Relaxed surfaces of MnCo5Ga2 (R-3m)

Miller indices refer to the conventional cell with roughly a = 4.0 Å, c = 19.8 Å. A slab's termination, or an adsorbate's site, needn't be the most stable one. Unless it was free, the lattice is the bulk crystal's, which may come from another functional.

A (11-20) slab (25 Co, 10 Ga and 5 Mn atoms, net moment 48.9 μB), relaxed in RPBE:
40
Lattice="7.0788 0 0 -2.3544 6.6675 0 0 0 22.4449" pbc="T T F"
Ga 4.778 1.648 6.987
Ga -0.054 5.019 6.987
Mn 0 0 7.12
Co 0.042 2.558 7.181
Co 4.683 4.11 7.181
Co 2.418 0.868 7.253
Co 2.362 3.334 7.268
Co 2.306 5.8 7.253
Co 3.539 0 9.167
Co 5.852 0.823 9.154
Ga 1.124 1.66 9.208
Co 3.526 2.473 9.176
Mn -1.177 3.334 9.158
Co 1.198 4.195 9.176
Ga 3.601 5.008 9.208
Co -1.128 5.844 9.154
Mn 0 0 11.222
Co 2.398 0.858 11.222
Ga 4.776 1.661 11.222
Co 0.031 2.533 11.222
Co 2.362 3.334 11.222
Co 4.694 4.135 11.222
Ga -0.052 5.006 11.222
Co 2.326 5.81 11.222
Ga 1.124 1.66 13.237
Ga 3.601 5.008 13.237
Co 3.539 0 13.278
Co 5.852 0.823 13.291
Co 3.526 2.473 13.269
Mn -1.177 3.334 13.287
Co 1.198 4.195 13.269
Co -1.128 5.844 13.291
Co 2.418 0.868 15.192
Co 2.362 3.334 15.177
Co 2.306 5.8 15.192
Mn 0 0 15.325
Co 0.042 2.558 15.264
Co 4.683 4.11 15.264
Ga 4.778 1.648 15.458
Ga -0.054 5.019 15.458

A (11-20) slab with H added as an adsorbate (25 Co, 10 Ga, 1 H and 5 Mn atoms, net moment 48.4 μB), relaxed in RPBE with the first 24 atoms held:
41
Lattice="-2.3544 6.6675 0 -7.0788 0 0 0 0 22.4449" pbc="T T F"
Ga -2.3 1.648 5.737
Ga -7.133 5.019 5.737
Mn 0 0 5.87
Co -7.037 2.558 5.931
Co -2.396 4.11 5.931
Co -4.661 0.868 6.003
Co -4.717 3.334 6.018
Co -4.772 5.8 6.003
Co -3.539 0 7.917
Co -1.227 0.823 7.904
Co -3.553 2.473 7.926
Mn -1.177 3.334 7.908
Co -5.88 4.195 7.926
Co -8.206 5.844 7.904
Ga -5.955 1.66 7.958
Ga -3.478 5.008 7.958
Mn 0 0 9.972
Co -4.68 0.858 9.972
Ga -2.302 1.661 9.972
Co -7.048 2.533 9.972
Co -4.717 3.334 9.972
Co -2.385 4.135 9.972
Ga -7.131 5.006 9.972
Co -4.753 5.81 9.972
Co -1.222 0.831 12.035
Ga -5.955 1.658 11.99
Co -3.556 2.479 12.011
Mn -1.189 3.342 12.035
Co -5.88 4.194 12.021
Ga -3.482 5.012 11.979
Co -8.207 5.85 12.037
Co -5.878 6.653 12.026
Co -4.642 0.856 13.933
Co -4.749 3.285 13.938
Co -7.055 2.572 14.005
Co -2.407 4.14 14.029
Co -4.741 5.794 13.975
Mn -7.069 0.021 14.094
Ga -2.307 1.665 14.198
Ga -7.127 5.029 14.209
H -3.361 5.279 14.909

A (11-20) slab with H added as an adsorbate (25 Co, 10 Ga, 1 H and 5 Mn atoms, net moment 48.4 μB), relaxed in RPBE with the first 24 atoms held:
41
Lattice="-2.3544 6.6675 0 -7.0788 0 0 0 0 22.4449" pbc="T T F"
Ga -2.3 1.648 5.737
Ga -7.133 5.019 5.737
Mn 0 0 5.87
Co -7.037 2.558 5.931
Co -2.396 4.11 5.931
Co -4.661 0.868 6.003
Co -4.717 3.334 6.018
Co -4.772 5.8 6.003
Co -3.539 0 7.917
Co -1.227 0.823 7.904
Co -3.553 2.473 7.926
Mn -1.177 3.334 7.908
Co -5.88 4.195 7.926
Co -8.206 5.844 7.904
Ga -5.955 1.66 7.958
Ga -3.478 5.008 7.958
Mn 0 0 9.972
Co -4.68 0.858 9.972
Ga -2.302 1.661 9.972
Co -7.048 2.533 9.972
Co -4.717 3.334 9.972
Co -2.385 4.135 9.972
Ga -7.131 5.006 9.972
Co -4.753 5.81 9.972
Co -1.221 0.832 12.037
Ga -5.95 1.665 11.987
Co -3.558 2.486 12.021
Mn -1.182 3.343 12.031
Co -5.874 4.191 12.024
Ga -3.478 5.019 11.976
Co -8.206 5.85 12.037
Co -5.881 6.663 12.019
Co -4.645 0.873 13.929
Co -7.041 2.573 13.999
Co -4.735 3.318 13.992
Co -2.384 4.138 14.006
Co -4.75 5.813 13.957
Mn -7.061 0.029 14.086
Ga -2.301 1.668 14.198
Ga -7.121 5.034 14.2
H -3.809 4.633 14.859

A (11-20) slab with S added as an adsorbate (25 Co, 10 Ga, 5 Mn and 1 S atoms, net moment 48.5 μB), relaxed in RPBE with the first 24 atoms held:
41
Lattice="-2.3544 6.6675 0 -7.0788 0 0 0 0 22.4449" pbc="T T F"
Ga -2.3 1.648 5.737
Ga -7.133 5.019 5.737
Mn 0 0 5.87
Co -7.037 2.558 5.931
Co -2.396 4.11 5.931
Co -4.661 0.868 6.003
Co -4.717 3.334 6.018
Co -4.772 5.8 6.003
Co -3.539 0 7.917
Co -1.227 0.823 7.904
Co -3.553 2.473 7.926
Mn -1.177 3.334 7.908
Co -5.88 4.195 7.926
Co -8.206 5.844 7.904
Ga -5.955 1.66 7.958
Ga -3.478 5.008 7.958
Mn 0 0 9.972
Co -4.68 0.858 9.972
Ga -2.302 1.661 9.972
Co -7.048 2.533 9.972
Co -4.717 3.334 9.972
Co -2.385 4.135 9.972
Ga -7.131 5.006 9.972
Co -4.753 5.81 9.972
Co -3.554 0.029 11.977
Co -1.215 0.822 12.035
Ga -5.949 1.674 11.992
Co -3.562 2.509 12.037
Mn -8.238 3.337 12.006
Co -5.849 4.204 12.042
Ga -3.474 5.02 11.995
Co -8.214 5.858 12.039
Co -4.658 0.885 13.93
Co -7.033 2.569 13.999
Co -2.323 4.103 14.021
Co -4.8 5.856 13.957
Co -4.73 3.325 14.087
Ga -2.291 1.662 14.163
Ga -7.124 5.044 14.175
Mn -2.365 6.66 14.156
S -3.706 4.84 15.547
